Relaxed structures from a DFT study of N2H4 adsorbed on amorphous Si3N4 with 4.3 NH2 and 4.3 NH per nm²

They can include metastable forms and reference structures, such as a clean host or a free molecule. Learned potentials proposed many of the starting structures, and made any amorphous part.

A slab (H32N48Si31), relaxed in r2SCAN+rVV10 with the first 39 atoms held:
111
Lattice="10.7284 0 0 0.5929 10.8538 0 0 0 26" pbc="T T F"
H 2.188 4.547 5
H 5.754 2.33 5.18
H 10.494 4.261 5.169
H 3.997 7.335 5.398
H 6.981 8.052 5.417
H 3.483 2.948 5.589
H 6.258 10.457 5.727
H 5.228 4.859 5.786
Si 1.007 4.577 5.898
H 1.956 8.568 6.009
H 10.335 1.802 6.179
N 3.734 6.919 6.282
Si 5.192 1.868 6.478
N 3.711 2.662 6.536
N 8.811 6.255 6.483
H 2.967 10.382 6.474
N 5.474 0.144 6.553
H 8.732 0.884 6.606
H 11.187 8.916 6.608
N 0.959 6.191 6.706
Si 7.428 7.49 6.714
N 8.138 0.096 6.828
Si 4.791 5.75 6.882
Si 2.231 7.385 6.867
N 10.335 8.554 7.019
N 1.193 3.546 7.276
Si 10.277 6.88 7.401
N 3.258 10.443 7.433
Si 10.619 2.415 7.501
N 6.178 6.616 7.522
Si 6.697 0.455 7.707
N 6.376 2.136 7.84
Si 2.889 3.427 7.774
Si 9.291 9.658 7.783
Si 8.696 4.95 7.914
N 7.897 8.588 7.904
N 9.094 3.269 7.985
N 3.942 4.813 8.137
N 2.371 7.853 8.543
Si 2.25 0.799 8.608
N 0.532 1.133 8.574
Si 3.47 9.268 8.64
Si 7.492 3.032 8.837
N 9.797 5.968 8.784
N 7.275 4.747 8.896
N 3.07 2.266 8.997
N 4.972 8.638 8.997
Si 6.629 8.927 9.022
Si 6.414 6.203 9.217
N 7.119 10.531 9.344
N 9.686 10.473 9.323
Si 3.91 5.097 9.82
N 3.398 10.571 9.802
Si 10.563 0.222 9.94
Si 1.97 7.092 10.109
N 6.98 7.621 10.129
N 5.007 6.278 10.246
N 2.29 5.354 10.266
Si 10.045 5.751 10.44
N 7.772 2.456 10.454
Si 8.448 10.307 10.5
Si 3.644 2.45 10.618
N 4.634 3.79 10.595
Si 4.719 7.948 10.62
N 1.01 9.683 10.748
N 10.522 4.115 10.808
N 0.387 7.055 10.762
N 3.048 7.986 11.149
N 4.721 1.254 11.225
N 10.467 1.367 11.272
Si 9.424 2.779 11.256
Si 4.306 10.718 11.262
Si 1.452 4.271 11.377
Si 10.645 8.572 11.448
N 8.961 8.841 11.36
Si 6.43 1.747 11.526
H 5.071 4.04 11.472
N 8.728 6.021 11.498
Si 7.921 7.501 11.542
N 2.221 2.718 11.587
N 5.179 9.283 11.671
N 7.337 0.337 11.87
H 6.106 9.419 12.045
Si 2.18 9.273 12.111
Si 1.251 1.418 12.222
H 8.55 5.293 12.182
N 2.319 0.025 12.334
H 8.023 10.748 12.77
N 6.197 2.775 12.875
N 8.986 3.236 12.881
N 1.532 4.989 12.957
N 7.038 7.617 13.033
N 0.743 8.747 12.961
H 0.956 5.809 13.096
H 6.845 3.494 13.15
H 6.302 6.934 13.17
H 5.309 2.793 13.347
H 8.502 2.511 13.401
H 9.831 3.451 13.403
H 4.255 8.869 13.387
H 2.911 6.78 13.452
H 1.365 4.331 13.709
H 0.795 8.074 13.714
N 3.3 8.719 13.738
N 0.758 1.863 13.831
H 7.633 7.617 13.852
H 10.688 1.336 14.165
N 3.075 7.395 14.251
H 1.505 1.749 14.505
H 3.097 9.392 14.469
H 3.923 7.069 14.706

A slab (H32N48Si31), relaxed in r2SCAN+rVV10 with the first 39 atoms held:
111
Lattice="10.7284 0 0 0.5929 10.8538 0 0 0 26" pbc="T T F"
H 2.188 4.547 5
H 5.754 2.33 5.18
H 10.494 4.261 5.169
H 3.997 7.335 5.398
H 6.981 8.052 5.417
H 3.483 2.948 5.589
H 6.258 10.457 5.727
H 5.228 4.859 5.786
Si 1.007 4.577 5.898
H 1.956 8.568 6.009
H 10.335 1.802 6.179
N 3.734 6.919 6.282
Si 5.192 1.868 6.478
N 3.711 2.662 6.536
N 8.811 6.255 6.483
H 2.967 10.382 6.474
N 5.474 0.144 6.553
H 8.732 0.884 6.606
H 11.187 8.916 6.608
N 0.959 6.191 6.706
Si 7.428 7.49 6.714
N 8.138 0.096 6.828
Si 4.791 5.75 6.882
Si 2.231 7.385 6.867
N 10.335 8.554 7.019
N 1.193 3.546 7.276
Si 10.277 6.88 7.401
N 3.258 10.443 7.433
Si 10.619 2.415 7.501
N 6.178 6.616 7.522
Si 6.697 0.455 7.707
N 6.376 2.136 7.84
Si 2.889 3.427 7.774
Si 9.291 9.658 7.783
Si 8.696 4.95 7.914
N 7.897 8.588 7.904
N 9.094 3.269 7.985
N 3.942 4.813 8.137
N 2.371 7.853 8.543
Si 2.247 0.801 8.606
N 0.531 1.137 8.578
Si 3.461 9.269 8.646
Si 7.491 3.033 8.839
N 9.793 5.973 8.787
N 7.277 4.751 8.9
N 3.069 2.267 8.996
N 4.97 8.655 9
Si 6.623 8.933 9.007
Si 6.404 6.203 9.217
N 7.119 10.533 9.337
N 9.688 10.476 9.317
Si 3.908 5.088 9.818
N 3.377 10.574 9.805
Si 10.563 0.221 9.943
Si 1.992 7.094 10.118
N 6.93 7.643 10.148
N 4.994 6.274 10.222
N 2.295 5.351 10.277
Si 10.048 5.758 10.444
N 7.766 2.456 10.458
Si 8.447 10.286 10.485
Si 3.636 2.446 10.62
N 4.634 3.783 10.605
Si 4.77 7.946 10.627
N 10.517 4.114 10.798
N 0.404 7.051 10.762
N 1.006 9.679 10.753
N 4.705 1.242 11.215
N 3.076 7.996 11.154
N 10.452 1.363 11.279
Si 9.417 2.784 11.255
N 8.954 8.815 11.314
Si 4.28 10.713 11.268
Si 1.446 4.268 11.378
Si 10.635 8.563 11.432
Si 6.415 1.73 11.513
H 5.035 4.061 11.491
N 8.75 6.038 11.523
N 2.211 2.712 11.586
Si 7.892 7.489 11.561
N 5.208 9.301 11.701
N 7.261 0.273 11.849
H 6.173 9.614 11.791
H 8.491 5.253 12.115
Si 2.174 9.259 12.123
Si 1.239 1.416 12.228
N 2.303 0.019 12.346
H 7.582 0.002 12.765
N 6.213 2.719 12.9
N 8.973 3.263 12.868
N 1.504 4.979 12.964
N 6.973 7.39 13.001
N 0.719 8.74 12.958
H 6.769 3.541 13.072
H 0.919 5.799 13.069
H 5.3 2.759 13.324
H 3.342 6.787 13.286
H 6.281 8.059 13.289
H 8.429 2.598 13.404
H 9.809 3.475 13.403
H 4.237 8.986 13.422
H 1.292 4.312 13.698
H 0.715 8.047 13.692
N 3.295 8.714 13.723
N 0.747 1.873 13.833
H 7.364 6.892 13.784
H 10.665 1.368 14.168
N 3.384 7.326 14.154
H 1.49 1.758 14.512
H 3.066 9.287 14.53
H 2.497 7.112 14.601

A slab (H32N48Si31), relaxed in r2SCAN+rVV10 with the first 39 atoms held:
111
Lattice="10.7284 0 0 0.5929 10.8538 0 0 0 26" pbc="T T F"
H 2.188 4.547 5
H 5.754 2.33 5.18
H 10.494 4.261 5.169
H 3.997 7.335 5.398
H 6.981 8.052 5.417
H 3.483 2.948 5.589
H 6.258 10.457 5.727
H 5.228 4.859 5.786
Si 1.007 4.577 5.898
H 1.956 8.568 6.009
H 10.335 1.802 6.179
N 3.734 6.919 6.282
Si 5.192 1.868 6.478
N 3.711 2.662 6.536
N 8.811 6.255 6.483
H 2.967 10.382 6.474
N 5.474 0.144 6.553
H 8.732 0.884 6.606
H 11.187 8.916 6.608
N 0.959 6.191 6.706
Si 7.428 7.49 6.714
N 8.138 0.096 6.828
Si 4.791 5.75 6.882
Si 2.231 7.385 6.867
N 10.335 8.554 7.019
N 1.193 3.546 7.276
Si 10.277 6.88 7.401
N 3.258 10.443 7.433
Si 10.619 2.415 7.501
N 6.178 6.616 7.522
Si 6.697 0.455 7.707
N 6.376 2.136 7.84
Si 2.889 3.427 7.774
Si 9.291 9.658 7.783
Si 8.696 4.95 7.914
N 7.897 8.588 7.904
N 9.094 3.269 7.985
N 3.942 4.813 8.137
N 2.371 7.853 8.543
Si 2.264 0.794 8.614
N 0.544 1.141 8.558
Si 3.486 9.26 8.629
Si 7.495 3.03 8.839
N 9.797 5.967 8.79
N 7.277 4.744 8.899
N 3.077 2.261 8.997
N 4.98 8.626 8.991
Si 6.636 8.924 9.036
Si 6.42 6.202 9.22
N 7.105 10.534 9.34
N 9.649 10.537 9.304
Si 3.921 5.089 9.822
N 3.429 10.559 9.807
Si 10.53 0.27 9.89
Si 1.974 7.067 10.1
N 6.996 7.608 10.126
N 5.007 6.277 10.245
N 2.299 5.342 10.277
N 7.787 2.454 10.459
Si 10.03 5.753 10.454
Si 8.434 10.339 10.499
Si 3.657 2.447 10.619
N 4.644 3.783 10.584
Si 4.734 7.945 10.615
N 0.972 9.68 10.591
N 10.516 4.115 10.822
N 0.394 7.047 10.761
N 3.047 7.996 11.137
N 4.742 1.268 11.241
N 10.486 1.356 11.265
Si 9.432 2.769 11.271
N 8.977 8.857 11.322
Si 4.378 10.708 11.263
Si 1.452 4.259 11.382
Si 10.645 8.576 11.403
Si 6.453 1.761 11.542
H 5.111 4 11.458
N 8.736 6.053 11.532
N 2.228 2.705 11.583
Si 7.908 7.533 11.566
N 5.251 9.284 11.6
Si 2.149 9.375 11.823
N 7.387 0.374 11.896
Si 1.271 1.404 12.226
H 8.531 5.329 12.212
N 2.94 10.839 12.31
H 5.864 9.184 12.402
H 7.846 10.641 12.707
N 6.198 2.861 12.829
N 9.008 3.177 12.909
N 0.863 8.821 12.86
N 1.546 4.972 12.962
H 1.099 5.874 13.06
H 3.669 6.948 13.11
N 7.074 7.738 13.053
H 6.964 3.391 13.22
H 5.247 5.001 13.319
H 6.166 7.315 13.288
H 8.613 2.392 13.417
H 9.848 3.443 13.415
H 5.449 2.69 13.482
H 3.639 4.864 13.596
H 0.962 8.164 13.62
H 1.256 4.355 13.713
N 0.797 1.846 13.833
N 4.381 6.716 13.804
N 4.501 5.287 13.945
H 7.672 7.726 13.869
H 10.76 1.289 14.194
H 1.566 1.763 14.489
H 4.066 7.082 14.696

A slab (H32N48Si31), relaxed in r2SCAN+rVV10 with the first 39 atoms held:
111
Lattice="10.7284 0 0 0.5929 10.8538 0 0 0 26" pbc="T T F"
H 2.188 4.547 5
H 5.754 2.33 5.18
H 10.494 4.261 5.169
H 3.997 7.335 5.398
H 6.981 8.052 5.417
H 3.483 2.948 5.589
H 6.258 10.457 5.727
H 5.228 4.859 5.786
Si 1.007 4.577 5.898
H 1.956 8.568 6.009
H 10.335 1.802 6.179
N 3.734 6.919 6.282
Si 5.192 1.868 6.478
N 3.711 2.662 6.536
N 8.811 6.255 6.483
H 2.967 10.382 6.474
N 5.474 0.144 6.553
H 8.732 0.884 6.606
H 11.187 8.916 6.608
N 0.959 6.191 6.706
Si 7.428 7.49 6.714
N 8.138 0.096 6.828
Si 4.791 5.75 6.882
Si 2.231 7.385 6.867
N 10.335 8.554 7.019
N 1.193 3.546 7.276
Si 10.277 6.88 7.401
N 3.258 10.443 7.433
Si 10.619 2.415 7.501
N 6.178 6.616 7.522
Si 6.697 0.455 7.707
N 6.376 2.136 7.84
Si 2.889 3.427 7.774
Si 9.291 9.658 7.783
Si 8.696 4.95 7.914
N 7.897 8.588 7.904
N 9.094 3.269 7.985
N 3.942 4.813 8.137
N 2.371 7.853 8.543
Si 2.261 0.792 8.615
N 0.54 1.137 8.558
Si 3.488 9.261 8.628
Si 7.497 3.027 8.838
N 9.798 5.966 8.788
N 7.276 4.741 8.896
N 3.071 2.259 8.996
N 4.982 8.623 8.993
Si 6.64 8.921 9.041
Si 6.428 6.203 9.219
N 7.103 10.534 9.343
N 9.647 10.529 9.31
Si 3.924 5.094 9.82
N 3.431 10.558 9.808
Si 10.528 0.267 9.893
Si 1.968 7.07 10.103
N 7.02 7.6 10.117
N 2.304 5.347 10.286
N 5.015 6.279 10.25
N 7.794 2.447 10.452
Si 10.029 5.748 10.45
Si 8.428 10.348 10.507
Si 3.654 2.444 10.617
N 4.64 3.779 10.567
Si 4.718 7.948 10.613
N 0.973 9.679 10.598
N 10.52 4.112 10.814
N 0.386 7.05 10.761
N 3.043 7.991 11.145
N 4.74 1.271 11.245
N 10.487 1.354 11.266
Si 9.431 2.767 11.267
N 8.971 8.869 11.349
Si 4.38 10.708 11.268
H 5.174 3.951 11.412
Si 1.452 4.258 11.38
Si 10.642 8.579 11.411
Si 6.447 1.777 11.55
N 8.723 6.036 11.52
N 2.226 2.706 11.581
Si 7.919 7.529 11.564
N 5.254 9.279 11.596
Si 2.148 9.371 11.832
N 7.38 0.388 11.902
Si 1.272 1.404 12.223
H 8.586 5.34 12.245
N 2.94 10.838 12.313
H 5.83 9.135 12.421
H 5.069 5.403 12.636
H 7.838 10.661 12.718
N 6.22 2.913 12.797
N 9.013 3.195 12.9
N 0.861 8.818 12.867
N 1.51 4.974 12.968
H 1.082 5.891 13.018
H 6.956 3.543 13.076
H 3.863 6.341 13.139
N 7.085 7.73 13.059
H 8.524 2.463 13.405
H 5.394 3.001 13.376
H 9.862 3.382 13.423
H 6.362 7.074 13.364
N 4.688 5.839 13.47
H 0.964 8.158 13.624
H 1.1 4.375 13.678
N 0.796 1.853 13.831
H 7.694 7.946 13.838
H 3.295 4.573 14.137
H 10.758 1.293 14.187
N 4.277 4.764 14.34
H 1.566 1.763 14.485
H 4.333 5.118 15.287
